Relaxed structures from a DFT study of the threading screw (c-type) dislocation in ZnO (P63mc)

They can include metastable forms and reference structures, such as a clean host or a free molecule. Learned potentials proposed many of the starting structures, and made any amorphous part.

A clean dipole's atoms and cell (336 O and 336 Zn atoms), relaxed in r2SCAN:
672
Lattice="17.7662 -19.5899 2.6007 21.017 19.5899 -2.6018 0 0 10.4225" pbc="T T T"
O 14.325 12.131 -1.527
O 23.964 12.137 -1.356
O 17.533 12.136 -1.308
O 20.749 12.136 -1.252
Zn 11.025 10.269 -1.23
O 19.13 14.959 -1.103
O 22.354 14.956 -1.119
Zn 27.231 10.234 -1.04
Zn 25.62 7.443 -0.889
Zn 14.275 10.261 -0.916
Zn 24 10.253 -0.78
Zn 25.622 13.045 -0.8
O 20.719 17.768 -0.834
Zn 15.896 7.465 -0.745
Zn 22.386 7.452 -0.676
Zn 17.513 10.258 -0.716
Zn 20.759 10.253 -0.668
Zn 15.884 13.06 -0.741
Zn 24.015 4.649 -0.608
Zn 19.136 7.46 -0.631
Zn 22.377 13.049 -0.617
Zn 19.13 13.053 -0.596
Zn 17.513 4.672 -0.507
Zn 20.758 4.668 -0.478
Zn 17.491 15.849 -0.452
Zn 23.998 15.83 -0.472
Zn 20.746 15.844 -0.392
Zn 19.132 1.887 -0.216
Zn 22.364 1.882 -0.239
O 32.09 1.978 -0.134
O 33.666 4.722 0.035
Zn 14.297 -0.857 0.143
Zn 24.003 -0.91 0.142
Zn 1.352 0.907 0.088
Zn 4.612 0.908 0.099
Zn 36.896 0.902 0.11
Zn 7.876 0.899 0.21
Zn 33.687 0.862 0.195
Zn 27.265 -0.9 0.266
O 9.375 -2.107 0.364
O 28.759 2.109 0.443
O 7.906 4.643 0.373
O 30.395 4.724 0.405
Zn 35.294 3.692 0.472
Zn 11.089 -1.494 0.611
Zn 6.198 3.678 0.644
O 9.479 7.453 0.614
Zn 12.714 -3.811 0.679
Zn 25.586 -3.678 0.706
Zn 30.478 1.502 0.682
O 9.649 1.837 0.734
O 28.768 7.486 0.727
O 29.039 -1.838 0.806
Zn 32.109 3.814 0.751
O 11.084 10.259 0.752
O 7.686 -4.706 0.878
O 11.099 4.649 0.909
O 27.172 10.291 0.941
Zn 11.06 -6.55 1.018
O 30.487 -4.651 0.991
O 27.083 4.715 0.964
Zn 7.801 6.499 1.041
O 12.704 7.46 0.973
Zn 27.184 -6.496 1.139
Zn 30.46 6.552 1.125
O 25.543 7.487 1.09
O 14.319 10.252 1.062
Zn 9.419 -3.824 1.183
O 15.916 7.443 1.234
O 23.957 10.295 1.2
O 15.933 13.076 1.239
O 25.576 13.118 1.183
O 4.554 -4.635 1.314
O 33.681 -4.628 1.345
Zn 9.385 3.701 1.298
Zn 28.814 3.826 1.266
O 14.293 4.629 1.284
O 19.132 7.45 1.349
O 22.349 7.46 1.305
O 17.533 10.267 1.264
O 20.747 10.276 1.311
Zn 28.772 -3.7 1.375
O 12.693 1.782 1.412
O 23.95 4.64 1.375
Zn 11.024 6.542 1.448
Zn 28.846 9.344 1.377
O 19.144 13.091 1.383
O 22.358 13.1 1.363
Zn 7.824 -6.572 1.45
Zn 30.411 -6.539 1.548
O 6.07 -1.846 1.543
O 32.082 -1.781 1.475
O 17.51 4.627 1.474
O 20.735 4.636 1.503
O 17.541 15.905 1.531
O 23.973 15.913 1.508
O 25.464 1.851 1.6
Zn 27.223 6.573 1.559
Zn 12.641 9.342 1.553
Zn 27.239 12.143 1.612
O 20.754 15.902 1.588
O 2.903 -1.83 1.709
O 35.263 -1.809 1.74
O 15.874 1.81 1.702
O 22.3 1.831 1.741
Zn 25.612 9.352 1.705
Zn 14.285 12.105 1.707
O 19.098 1.822 1.765
Zn 12.618 3.717 1.815
Zn 14.254 6.535 1.785
Zn 15.892 9.324 1.813
Zn 6.241 -3.787 1.874
Zn 32.008 -3.714 1.884
Zn 10.969 0.897 1.937
Zn 25.634 3.79 1.943
Zn 23.997 6.545 1.879
Zn 19.134 9.331 1.935
Zn 22.379 9.339 1.898
Zn 17.516 12.122 1.923
Zn 24.004 12.145 1.875
Zn 30.36 -0.895 2.005
Zn 17.503 6.533 1.977
Zn 20.752 6.541 2.011
Zn 20.758 12.129 1.979
O 14.203 -1.005 2.126
O 17.472 -0.984 2.073
O 20.716 -0.985 2.083
O 23.93 -0.998 2.126
O 1.322 0.985 2.071
O 4.541 0.998 2.084
O 36.86 0.986 2.094
O 7.626 1.105 2.116
Zn 15.862 3.743 2.107
Zn 19.136 14.917 2.127
Zn 22.38 14.923 2.112
O 27.008 -1.099 2.169
O 33.594 1.008 2.178
Zn 19.118 3.745 2.207
Zn 22.37 3.758 2.168
O 19.126 -14.92 2.442
O 15.86 -3.765 2.41
O 19.115 -3.771 2.359
O 22.363 -3.786 2.439
Zn 33.611 -0.959 2.43
Zn 4.47 -0.942 2.429
Zn 7.284 -0.684 2.36
Zn 26.684 0.694 2.416
Zn 14.216 0.962 2.378
Zn 20.755 17.704 2.397
O 15.87 -14.914 2.466
O 10.895 -1.109 2.471
Zn 1.31 -0.946 2.48
Zn 36.869 -0.949 2.495
Zn 20.7 0.945 2.494
Zn 23.862 0.941 2.472
Zn 17.474 0.951 2.474
O 30.289 1.112 2.54
O 35.25 3.769 2.453
O 22.388 -14.913 2.58
O 17.498 -12.134 2.597
O 19.123 -9.344 2.641
O 17.495 -6.551 2.562
O 20.746 -6.562 2.59
O 6.217 3.862 2.624
O 14.255 -12.11 2.7
O 20.753 -12.135 2.65
O 15.876 -9.339 2.677
O 14.245 -6.555 2.693
O 25.604 -3.861 2.686
O 12.61 -3.767 2.652
O 32.005 3.77 2.724
O 22.377 -9.358 2.756
O 23.988 -6.583 2.772
Zn 22.314 -1.855 2.846
Zn 15.855 -1.832 2.828
Zn 19.092 -1.847 2.798
Zn 2.928 1.854 2.816
O 24.017 -12.142 2.865
O 12.62 -9.324 2.87
Zn 35.25 1.835 2.867
Zn 6.112 1.922 2.936
Zn 17.501 -15.892 2.983
Zn 20.738 -15.896 3.023
O 10.998 -12.099 2.956
O 25.622 -9.341 3.013
O 10.992 -6.522 2.998
Zn 25.498 -1.919 2.989
Zn 12.641 -1.808 3.042
O 7.856 6.542 3.023
O 27.238 -6.541 3.122
Zn 20.72 -4.655 3.089
Zn 17.497 -4.644 3.069
O 9.328 -3.719 3.143
Zn 32.037 1.81 3.107
O 30.392 6.526 3.105
Zn 15.888 -13.087 3.214
Zn 19.117 -13.091 3.189
O 9.377 -9.305 3.189
Zn 19.114 -7.461 3.225
Zn 14.283 -4.65 3.203
O 28.728 3.721 3.226
Zn 22.346 -13.085 3.326
Zn 17.505 -10.278 3.265
Zn 20.726 -10.277 3.31
Zn 15.897 -7.46 3.27
Zn 22.331 -7.475 3.334
Zn 23.923 -4.677 3.264
O 28.884 -3.835 3.344
O 9.5 3.834 3.268
Zn 33.68 4.651 3.267
Zn 12.673 -13.042 3.395
Zn 14.28 -10.257 3.377
O 7.762 -6.489 3.432
O 11.102 6.565 3.429
O 28.783 9.313 3.359
Zn 23.957 -10.276 3.502
Zn 12.665 -7.447 3.477
O 30.482 -6.567 3.528
Zn 11.041 -4.62 3.545
O 27.167 6.495 3.54
O 12.706 9.337 3.533
Zn 11.052 -10.248 3.631
Zn 25.557 -7.46 3.59
Zn 30.44 4.619 3.631
Zn 7.738 4.663 3.601
O 27.158 12.11 3.591
Zn 27.12 -4.657 3.679
Zn 9.422 -1.784 3.672
Zn 28.817 1.785 3.747
O 25.563 9.307 3.684
O 14.325 12.131 3.685
Zn 27.175 -10.263 3.816
Zn 9.446 -7.44 3.828
O 11.267 1.013 3.842
O 12.724 3.728 3.799
O 14.317 6.515 3.766
Zn 9.395 7.47 3.844
O 15.929 9.315 3.792
O 32.108 -3.726 3.868
O 6.167 -3.629 3.857
O 30.653 -1.01 3.91
O 25.568 3.632 3.925
O 23.963 6.477 3.861
O 19.143 9.314 3.914
O 22.359 9.311 3.878
O 17.533 12.136 3.903
O 23.964 12.137 3.855
Zn 28.774 -7.46 3.961
O 17.534 6.496 3.957
O 20.75 6.496 3.991
Zn 28.85 7.436 3.955
Zn 11.025 10.269 3.981
O 20.749 12.136 3.959
Zn 7.857 -4.631 4.109
Zn 9.88 2.196 4.083
O 15.923 3.687 4.09
O 22.357 3.678 4.148
Zn 11.084 4.763 4.147
O 19.13 14.959 4.108
O 22.354 14.956 4.093
Zn 30.47 -4.759 4.229
Zn 29.273 -2.198 4.156
O 7.725 -0.713 4.216
O 19.139 3.689 4.187
Zn 27.256 4.63 4.195
Zn 12.664 7.494 4.206
Zn 27.232 10.234 4.171
O 27.123 0.714 4.274
Zn 25.62 7.443 4.323
Zn 14.275 10.261 4.295
O 4.57 -0.87 4.401
O 33.75 -0.847 4.409
O 14.364 0.852 4.357
O 23.969 0.869 4.445
Zn 24 10.253 4.431
Zn 25.622 13.045 4.412
O 20.719 17.768 4.378
Zn 4.621 -4.649 4.542
O 1.343 -0.885 4.457
O 36.916 -0.884 4.473
O 17.532 0.887 4.453
O 20.743 0.884 4.471
Zn 14.279 4.691 4.515
Zn 15.896 7.465 4.466
Zn 22.386 7.452 4.535
Zn 17.513 10.258 4.496
Zn 20.759 10.253 4.543
Zn 15.884 13.06 4.47
Zn 33.669 -4.686 4.576
Zn 24.015 4.649 4.603
Zn 19.136 7.46 4.58
Zn 22.377 13.049 4.594
Zn 19.13 13.053 4.615
Zn 32.123 -1.906 4.724
Zn 12.733 1.911 4.661
Zn 17.513 4.672 4.704
Zn 20.758 4.668 4.734
Zn 23.998 15.83 4.739
Zn 6.25 -1.88 4.785
O 15.878 -1.894 4.81
O 19.123 -1.894 4.778
O 22.374 -1.901 4.826
O 2.978 1.898 4.796
Zn 25.644 1.878 4.843
O 35.263 1.9 4.849
Zn 17.491 15.849 4.76
Zn 20.746 15.844 4.819
Zn 2.97 -1.883 4.94
O 6.243 1.943 4.898
Zn 15.912 1.898 4.931
O 17.486 -15.819 4.965
O 20.738 -15.806 5.006
O 17.5 -4.671 5.049
O 12.704 -1.972 5.011
O 25.637 -1.948 4.95
Zn 35.303 -1.895 4.969
Zn 19.132 1.887 4.996
Zn 22.364 1.882 4.972
O 20.756 -4.675 5.07
O 32.09 1.978 5.077
O 15.867 -13.037 5.194
O 19.119 -13.033 5.169
O 17.5 -10.252 5.244
O 15.883 -7.471 5.248
O 19.126 -7.455 5.204
O 14.278 -4.713 5.182
O 24.016 -4.682 5.246
O 33.666 4.722 5.247
O 22.366 -13.008 5.305
O 20.747 -10.24 5.288
O 22.382 -7.464 5.314
Zn 17.507 -0.899 5.301
Zn 20.744 -0.908 5.312
Zn 1.352 0.907 5.299
Zn 4.612 0.908 5.311
Zn 36.896 0.902 5.321
Zn 17.471 -17.744 5.404
O 12.619 -13.03 5.373
O 14.246 -10.248 5.355
Zn 14.297 -0.857 5.354
Zn 24.003 -0.91 5.353
Zn 7.876 0.899 5.421
Zn 33.687 0.862 5.406
O 24.006 -10.25 5.484
O 12.622 -7.476 5.457
O 11.002 -4.716 5.529
Zn 27.265 -0.9 5.478
O 10.995 -10.258 5.611
O 25.64 -7.456 5.574
Zn 15.901 -3.688 5.641
Zn 19.126 -3.698 5.589
O 9.375 -2.106 5.575
O 7.906 4.643 5.584
O 30.395 4.724 5.616
Zn 15.877 -14.945 5.696
Zn 19.101 -14.939 5.673
O 27.296 -4.647 5.662
Zn 22.36 -3.695 5.667
O 28.759 2.109 5.654
Zn 35.294 3.692 5.684
Zn 22.305 -14.911 5.811
Zn 17.498 -12.134 5.83
O 27.24 -10.261 5.798
O 9.367 -7.472 5.811
Zn 17.509 -6.499 5.794
Zn 20.738 -6.503 5.821
Zn 11.089 -1.494 5.822
O 9.479 7.453 5.825
Zn 14.28 -12.131 5.933
Zn 20.714 -12.118 5.882
Zn 15.897 -9.327 5.911
Zn 19.114 -9.311 5.873
O 28.863 -7.459 5.942
Zn 14.292 -6.543 5.927
Zn 12.714 -3.811 5.89
Zn 25.586 -3.678 5.918
Zn 30.478 1.502 5.893
O 9.649 1.837 5.945
Zn 6.198 3.678 5.856
O 28.768 7.486 5.939
Zn 22.344 -9.318 5.988
Zn 23.963 -6.505 6.005
O 29.039 -1.838 6.017
Zn 32.109 3.814 5.962
O 11.084 10.259 5.963
Zn 23.945 -12.123 6.093
Zn 12.666 -9.336 6.102
O 7.686 -4.706 6.089
O 11.099 4.649 6.121
Zn 11.048 -12.143 6.186
Zn 25.569 -9.31 6.243
Zn 11.06 -6.55 6.229
O 30.487 -4.651 6.203
O 27.083 4.715 6.175
O 12.704 7.46 6.185
O 27.172 10.291 6.152
Zn 7.801 6.499 6.252
Zn 30.46 6.552 6.336
O 25.543 7.487 6.302
O 14.319 10.252 6.274
Zn 9.44 -9.343 6.419
Zn 27.184 -6.496 6.35
Zn 9.419 -3.824 6.394
O 15.916 7.443 6.445
O 23.957 10.295 6.411
O 25.576 13.118 6.395
O 4.554 -4.635 6.525
Zn 9.385 3.701 6.509
Zn 28.814 3.826 6.477
O 14.293 4.629 6.495
O 22.349 7.46 6.516
O 17.533 10.267 6.475
O 20.747 10.276 6.522
O 15.933 13.076 6.45
O 33.681 -4.628 6.556
Zn 28.772 -3.7 6.586
O 12.693 1.782 6.623
O 23.95 4.64 6.586
O 19.132 7.45 6.56
Zn 28.846 9.344 6.589
O 19.144 13.091 6.595
O 22.358 13.1 6.574
Zn 7.824 -6.572 6.662
O 32.082 -1.781 6.687
O 17.51 4.627 6.685
O 20.735 4.636 6.715
Zn 11.024 6.542 6.66
O 17.541 15.905 6.742
O 23.973 15.913 6.72
Zn 30.411 -6.539 6.759
O 6.07 -1.846 6.755
O 25.464 1.851 6.811
Zn 27.223 6.573 6.77
Zn 12.641 9.342 6.764
Zn 27.239 12.143 6.823
O 20.754 15.902 6.799
O 2.903 -1.83 6.921
O 15.874 1.81 6.913
Zn 25.612 9.352 6.916
Zn 14.285 12.105 6.918
O 35.263 -1.809 6.951
O 19.098 1.822 6.976
O 22.3 1.831 6.952
Zn 12.618 3.717 7.026
Zn 14.254 6.535 6.996
Zn 15.892 9.324 7.024
Zn 6.241 -3.787 7.085
Zn 32.008 -3.714 7.095
Zn 10.969 0.897 7.149
Zn 23.997 6.545 7.09
Zn 19.134 9.331 7.146
Zn 22.379 9.339 7.109
Zn 17.516 12.122 7.135
Zn 24.004 12.145 7.086
Zn 30.36 -0.895 7.216
Zn 25.634 3.79 7.154
Zn 17.503 6.533 7.188
Zn 20.752 6.541 7.223
Zn 20.758 12.129 7.19
O 14.203 -1.005 7.338
O 17.472 -0.984 7.285
O 20.716 -0.985 7.295
O 23.93 -0.998 7.337
O 1.322 0.985 7.282
O 4.541 0.998 7.296
O 36.86 0.986 7.306
O 7.626 1.105 7.327
Zn 15.862 3.743 7.319
Zn 19.136 14.917 7.338
Zn 22.38 14.923 7.323
O 17.491 -17.696 7.384
O 27.008 -1.099 7.38
O 33.594 1.008 7.39
Zn 19.118 3.745 7.418
Zn 22.37 3.758 7.379
O 15.86 -3.765 7.622
O 19.115 -3.771 7.57
Zn 33.611 -0.959 7.641
Zn 4.47 -0.942 7.64
Zn 7.284 -0.684 7.571
Zn 26.684 0.694 7.627
Zn 14.216 0.962 7.59
Zn 20.755 17.704 7.608
O 15.87 -14.915 7.677
O 19.126 -14.92 7.654
O 22.363 -3.786 7.65
O 10.895 -1.109 7.682
Zn 1.31 -0.946 7.691
Zn 36.869 -0.949 7.707
Zn 20.7 0.945 7.705
Zn 23.862 0.941 7.684
Zn 17.474 0.951 7.686
O 35.25 3.769 7.665
O 22.388 -14.913 7.792
O 17.498 -12.134 7.809
O 17.495 -6.551 7.773
O 20.746 -6.562 7.802
O 30.289 1.112 7.752
O 6.217 3.862 7.835
O 14.255 -12.11 7.912
O 20.753 -12.135 7.862
O 15.876 -9.339 7.889
O 19.123 -9.344 7.852
O 14.245 -6.555 7.905
O 25.604 -3.861 7.897
O 12.61 -3.767 7.863
O 32.005 3.77 7.935
O 22.377 -9.358 7.968
O 23.988 -6.583 7.984
Zn 15.855 -1.832 8.039
Zn 19.092 -1.847 8.009
Zn 2.928 1.854 8.028
O 24.017 -12.142 8.076
O 12.62 -9.324 8.081
Zn 22.314 -1.855 8.057
Zn 35.25 1.835 8.078
Zn 6.112 1.922 8.148
Zn 17.501 -15.892 8.195
Zn 20.738 -15.896 8.234
O 10.998 -12.099 8.167
O 25.622 -9.341 8.224
O 10.992 -6.522 8.209
Zn 25.498 -1.919 8.2
O 7.856 6.542 8.235
O 27.238 -6.541 8.333
Zn 20.72 -4.655 8.3
Zn 17.497 -4.644 8.28
Zn 12.641 -1.808 8.254
Zn 32.037 1.81 8.318
O 30.392 6.526 8.316
Zn 15.888 -13.087 8.425
Zn 19.118 -13.091 8.401
O 9.377 -9.305 8.4
Zn 19.114 -7.461 8.436
Zn 14.283 -4.65 8.414
O 9.328 -3.719 8.355
O 28.728 3.721 8.438
Zn 22.346 -13.085 8.537
Zn 17.505 -10.278 8.477
Zn 20.726 -10.277 8.521
Zn 15.897 -7.46 8.481
Zn 22.331 -7.475 8.545
Zn 23.923 -4.677 8.475
O 9.5 3.834 8.479
Zn 33.68 4.651 8.478
Zn 12.673 -13.042 8.606
Zn 14.28 -10.257 8.588
O 7.762 -6.489 8.643
O 28.884 -3.835 8.555
O 11.102 6.565 8.64
O 28.783 9.313 8.57
Zn 23.957 -10.276 8.714
Zn 12.665 -7.447 8.688
O 30.482 -6.567 8.739
O 12.706 9.337 8.744
Zn 11.052 -10.248 8.843
Zn 25.557 -7.46 8.802
Zn 11.041 -4.62 8.756
Zn 30.44 4.619 8.843
Zn 7.738 4.663 8.813
O 27.167 6.495 8.751
O 27.158 12.11 8.803
Zn 27.12 -4.657 8.89
Zn 9.422 -1.784 8.884
O 25.563 9.307 8.895
Zn 27.175 -10.263 9.028
Zn 9.446 -7.44 9.039
Zn 28.817 1.785 8.959
O 12.724 3.728 9.01
O 14.317 6.515 8.978
O 15.929 9.315 9.003
O 32.108 -3.726 9.079
O 6.167 -3.629 9.068
O 30.653 -1.01 9.121
O 11.267 1.013 9.054
O 25.568 3.632 9.136
O 23.963 6.477 9.073
Zn 9.395 7.47 9.055
O 19.143 9.314 9.125
O 22.359 9.311 9.089
Zn 28.774 -7.46 9.172
O 17.534 6.496 9.168
O 20.75 6.496 9.202
Zn 28.85 7.436 9.166
Zn 7.857 -4.631 9.321
Zn 9.88 2.196 9.294
O 15.923 3.687 9.301
Zn 30.47 -4.759 9.44
Zn 29.273 -2.198 9.367
O 7.725 -0.713 9.428
O 19.139 3.689 9.398
O 22.357 3.678 9.359
Zn 27.256 4.63 9.406
Zn 11.084 4.763 9.358
Zn 12.664 7.494 9.417
O 27.123 0.714 9.486
O 4.57 -0.87 9.612
O 33.75 -0.847 9.62
O 14.364 0.852 9.569
O 1.343 -0.885 9.669
O 36.916 -0.884 9.684
O 17.532 0.887 9.664
O 20.743 0.884 9.683
O 23.969 0.869 9.656
Zn 14.279 4.691 9.726
Zn 33.669 -4.686 9.787
Zn 4.621 -4.649 9.753
Zn 32.123 -1.906 9.936
Zn 12.733 1.911 9.872
Zn 6.25 -1.88 9.996
O 15.878 -1.894 10.021
O 19.123 -1.894 9.99
O 22.374 -1.901 10.037
O 2.978 1.898 10.008
O 6.244 1.943 10.109
Zn 15.912 1.898 10.142
Zn 25.644 1.878 10.054
O 35.263 1.9 10.06
O 17.486 -15.819 10.176
O 20.738 -15.806 10.217
O 12.704 -1.972 10.223
Zn 2.97 -1.883 10.151
O 25.637 -1.948 10.162
Zn 35.303 -1.895 10.18
O 17.5 -4.671 10.26
O 20.756 -4.675 10.281
O 15.867 -13.037 10.405
O 19.119 -13.033 10.38
O 19.126 -7.455 10.415
O 14.278 -4.713 10.393
O 22.366 -13.008 10.516
O 17.5 -10.252 10.455
O 20.747 -10.24 10.5
O 15.883 -7.471 10.459
O 22.382 -7.464 10.525
O 24.016 -4.682 10.457
Zn 17.507 -0.899 10.512
Zn 20.744 -0.908 10.524
Zn 17.471 -17.744 10.615
O 12.619 -13.03 10.584
O 14.246 -10.248 10.566
O 24.006 -10.25 10.695
O 12.622 -7.476 10.668
O 11.002 -4.716 10.74
O 10.995 -10.258 10.823
O 25.64 -7.456 10.785
Zn 19.126 -3.698 10.8
Zn 15.877 -14.945 10.908
Zn 19.101 -14.939 10.885
O 27.296 -4.647 10.874
Zn 15.901 -3.688 10.852
Zn 22.36 -3.695 10.879
Zn 22.305 -14.911 11.022
Zn 17.498 -12.134 11.041
O 27.24 -10.261 11.009
O 9.367 -7.472 11.022
Zn 17.509 -6.499 11.005
Zn 20.738 -6.503 11.033
Zn 14.28 -12.131 11.144
Zn 20.714 -12.118 11.094
Zn 15.897 -9.327 11.122
Zn 19.114 -9.311 11.084
Zn 14.292 -6.543 11.138
Zn 22.344 -9.318 11.199
O 28.863 -7.459 11.153
Zn 23.963 -6.505 11.216
Zn 23.945 -12.123 11.304
Zn 12.666 -9.336 11.313
Zn 11.048 -12.143 11.397
Zn 25.569 -9.31 11.454
Zn 9.44 -9.343 11.63
O 17.491 -17.696 12.595
